Relaxed crystal structures

Ba2SrAl2N4 (Fmmm), relaxed in r2SCAN:
{"group": "Fmmm", "cell": {"a": 6.412, "b": 8.734, "c": 11.089}, "sites": [["Ba", "8f", 0.25, 0.25, 0.25], ["Sr", "4a", 0, 0, 0], ["Al", "8h", 0, 0.3616, 0], ["N", "8e", 0.25, 0.25, 0], ["N", "8i", 0, 0, 0.3626]]}

Ba2SrAl2N4 (Pnna), relaxed in r2SCAN:
{"group": "Pnna", "cell": {"a": 6.104, "b": 10.168, "c": 9.875}, "sites": [["Ba", "8e", 0.1244, 0.3435, 0.5858], ["Sr", "4c", 0.25, 0, 0.5897], ["Al", "4c", 0.25, 0, 0.2737], ["Al", "4d", 0.1772, 0.25, 0.25], ["N", "8e", 0.3663, 0.1436, 0.3724], ["N", "8e", 0.033, 0.0992, 0.1776]]}

Ba2SrAl2N4 (P21/c), relaxed in r2SCAN:
{"group": "P2_1/n", "cell": {"a": 6.065, "b": 10.114, "c": 10.028, "beta": 90.89}, "sites": [["Sr", "4e", 0.1003, 0.3585, 0.6061], ["Ba", "4e", 0.3731, 0.6651, 0.567], ["Ba", "4e", 0.2618, 0.0243, 0.5925], ["Al", "4e", 0.2329, 0.0002, 0.2653], ["Al", "4e", 0.1755, 0.2531, 0.2615], ["N", "4e", 0.3817, 0.1401, 0.3539], ["N", "4e", 0.1549, 0.8519, 0.3711], ["N", "4e", -0.0009, 0.1099, 0.1898], ["N", "4e", 0.427, 0.9072, 0.1479]]}

Ba2SrAl2N4 (C2/c), relaxed in r2SCAN:
{"group": "C2/c", "cell": {"a": 11.423, "b": 8.972, "c": 5.819, "beta": 94.02}, "sites": [["Ba", "8f", 0.1219, 0.1381, 0.5634], ["Sr", "4e", 0, 0.3996, 0.25], ["Al", "8f", 0.2922, 0.119, 0.067], ["N", "8f", 0.1331, 0.1997, 0.0314], ["N", "8f", 0.3257, 0.053, 0.3799]]}

Ba2SrAl2N4 (Pnma), relaxed in r2SCAN:
{"group": "Pnma", "cell": {"a": 6.093, "b": 10.11, "c": 9.967}, "sites": [["Ba", "8d", 0.9205, 0.9256, 0.3405], ["Sr", "4c", 0.1572, 0.25, 0.333], ["Al", "8d", 0.0559, 0.1245, -0.0097], ["N", "4c", 0.2492, 0.25, 0.0778], ["N", "4c", 0.9145, 0.25, 0.8756], ["N", "8d", 0.8372, 0.0313, 0.096]]}

Ba2SrAl2N4 (P2/c), relaxed in r2SCAN:
{"group": "P2/n", "cell": {"a": 9.966, "b": 6.094, "c": 10.119, "beta": 89.67}, "sites": [["Sr", "4g", 0.5894, 0.1093, 0.3478], ["Ba", "4g", 0.5822, 0.3833, 0.6572], ["Ba", "4g", 0.5937, 0.245, 0.0003], ["Al", "4g", 0.2658, 0.2546, -0.0019], ["Al", "2e", 0.25, 0.1745, 0.25], ["Al", "2f", 0.75, 0.6655, 0.25], ["N", "4g", 0.368, 0.3548, 0.1428], ["N", "4g", 0.3629, 0.139, 0.8513], ["N", "4g", 0.1621, 0.0441, 0.0971], ["N", "4g", 0.1744, 0.4845, 0.9]]}

Ba2SrAl2N4 (Pna21), relaxed in r2SCAN:
{"group": "Pna2_1", "cell": {"a": 6.096, "b": 9.967, "c": 10.102}, "sites": [["Sr", "4a", 0.8449, 0.3334, 0.355], ["Ba", "4a", 0.1064, 0.3382, 0.6704], ["Ba", "4a", 0.0488, 0.3425, 0.0206], ["Al", "4a", 0.5368, 0.4862, -0.0093], ["Al", "4a", 0.5717, 0.4954, 0.7397], ["N", "4a", 0.4144, 0.3765, 0.856], ["N", "4a", 0.6399, 0.3954, 0.1444], ["N", "4a", 0.7452, 0.5794, 0.8781], ["N", "4a", 0.3134, 0.5874, 0.0827]]}

Ba2SrAl2N4 (P-1), relaxed in r2SCAN:
{"group": "P-1", "cell": {"a": 6.09, "b": 10.136, "c": 6.208, "alpha": 69.12, "beta": 62.35, "gamma": 91.01}, "sites": [["Sr", "2i", 0.4916, 0.8157, 0.222], ["Ba", "2i", 0.7927, 0.1381, 0.1352], ["Ba", "2i", 0.6855, 0.4948, 0.172], ["Al", "2i", 0.9481, 0.6173, 0.521], ["Al", "2i", 0.934, 0.8681, 0.5317], ["N", "2i", 0.2464, 0.0206, 0.2839], ["N", "2i", 0.2386, 0.5797, 0.2613], ["N", "2i", 0.0389, 0.7046, 0.7023], ["N", "2i", 0.8045, 0.7704, 0.3845]]}

Ba2SrAl2N4 (Pnn2), relaxed in r2SCAN:
{"group": "Pnn2", "cell": {"a": 6.104, "b": 10.118, "c": 9.957}, "sites": [["Sr", "4c", 0.8619, 0.3467, 0.6], ["Ba", "4c", 0.3661, 0.3438, 0.4291], ["Ba", "2a", 0, 0, 0.6067], ["Ba", "2b", 0, 0.5, 0.9193], ["Al", "2a", 0, 0, 0.2803], ["Al", "2b", 0, 0.5, 0.2489], ["Al", "4c", 0.9206, 0.2492, 0.2659], ["N", "4c", 0.1068, 0.1438, 0.3802], ["N", "4c", 0.1095, 0.3522, 0.1488], ["N", "4c", 0.7713, 0.0972, 0.1862], ["N", "4c", 0.7887, 0.3999, 0.3498]]}

Ba3Al2N4 (Pnma), relaxed in r2SCAN:
{"group": "Pnma", "cell": {"a": 6.196, "b": 10.217, "c": 10.055}, "sites": [["Ba", "8d", 0.9277, 0.9235, 0.3419], ["Ba", "4c", 0.146, 0.25, 0.3289], ["Al", "8d", 0.0485, 0.1246, -0.0135], ["N", "4c", 0.2438, 0.25, 0.0627], ["N", "4c", 0.8961, 0.25, 0.8774], ["N", "8d", 0.8492, 0.0287, 0.1009]]}

Sr3Al2N4 (Pnma), relaxed in r2SCAN:
{"group": "Pnma", "cell": {"a": 5.902, "b": 10.004, "c": 9.53}, "sites": [["Sr", "8d", 0.938, 0.9173, 0.3426], ["Sr", "4c", 0.1492, 0.25, 0.3249], ["Al", "8d", 0.0511, 0.1243, -0.0149], ["N", "4c", 0.2612, 0.25, 0.062], ["N", "4c", 0.893, 0.25, 0.868], ["N", "8d", 0.8344, 0.031, 0.1036]]}

Ba2SrAl2N4 (P21/c), relaxed in r2SCAN:
{"group": "P2_1/c", "cell": {"a": 11.697, "b": 10.127, "c": 11.645, "beta": 117.5}, "sites": [["Ba", "4e", 0.0905, 0.1587, 0.0284], ["Ba", "4e", 0.1645, 0.523, 0.0741], ["Ba", "4e", 0.2688, 0.1625, 0.3592], ["Ba", "4e", 0.3881, 0.6635, 0.9723], ["Sr", "4e", 0.2549, 0.6348, 0.6462], ["Sr", "4e", 0.3302, 0.002, 0.9218], ["Al", "4e", 0.0179, 0.5153, 0.2526], ["Al", "4e", 0.0407, 0.7328, 0.7752], ["Al", "4e", 0.4609, 0.2389, 0.7115], ["Al", "4e", 0.4877, 0.513, 0.2626], ["N", "4e", 0.019, 0.15, 0.3713], ["N", "4e", 0.109, 0.6286, 0.4026], ["N", "4e", 0.1097, 0.1323, 0.7375], ["N", "4e", 0.1332, 0.5788, 0.7715], ["N", "4e", 0.3513, 0.1093, 0.168], ["N", "4e", 0.3826, 0.6588, 0.2529], ["N", "4e", 0.4362, 0.0863, 0.606], ["N", "4e", 0.4958, 0.1349, 0.8678]]}
